Relaxed crystal structures

Y2CuSe (R-3m), relaxed in r2SCAN+rVV10:
{"group": "R-3m", "cell": {"a": 3.92, "c": 21.191}, "sites": [["Y", "6c", 0, 0, 0.2476], ["Se", "3a", 0, 0, 0], ["Cu", "3b", 0, 0, 0.5]]}
